Crystal record: LiYZnP2 (Pmmm)

This crystal was modelled from LiYAgP2 (P2/m; itself a randomly generated crystal) by replacing Ag by Zn.

PBEsol: plane-wave DFT (ABINIT), gave the structure
PET-OMAD-S: machine-learned potential, relaxed for itself

Computing times, on virtual CPUs of a shared server
Method | k-points | One run
PBEsol (ABINIT) | 10×10×7 | 2.7 min on 8 CPUs
LAK (VASP) | 10×10×7 | not given
PET-OMAD-S | n/a | under 1 s on 1 CPU
One run is the wall time to compute the 5-atom cell from scratch, at fixed geometry with those k-points, plus any analysis of its bands, orbitals and charges, which differs between methods.

The density of states is a broadened average over interpolated bands, and can be 20% or more from the value at the Fermi level itself. The formation energy's elemental references include orthorhombic P.

Orthorhombic, Pmmm (No. 47), with a = 3.751 Å, b = 3.830 Å, c = 5.618 Å
Li 1f (1/2, 1/2, 0)
P 2s (1/2, 0, 0.288)
Y 1g (0, 1/2, 1/2)
Zn 1a (0, 0, 0)

Property | PBEsol | PET-OMAD-S
Formation energy (eV/atom) | −0.770 | −0.777
Volume per atom (Å³) | 16.14 | 16.22
Bulk modulus (GPa) | n/a | 80
Density of states at E_F (states/eV per atom) | 0.22 | n/a

It has no band gap in PBEsol, and the states at the Fermi level are mainly Y d and P p.

At 0 K, PET-OMAD-S finds it unstable, with imaginary vibration in a supercell of 40 atoms (down to 79i cm⁻¹).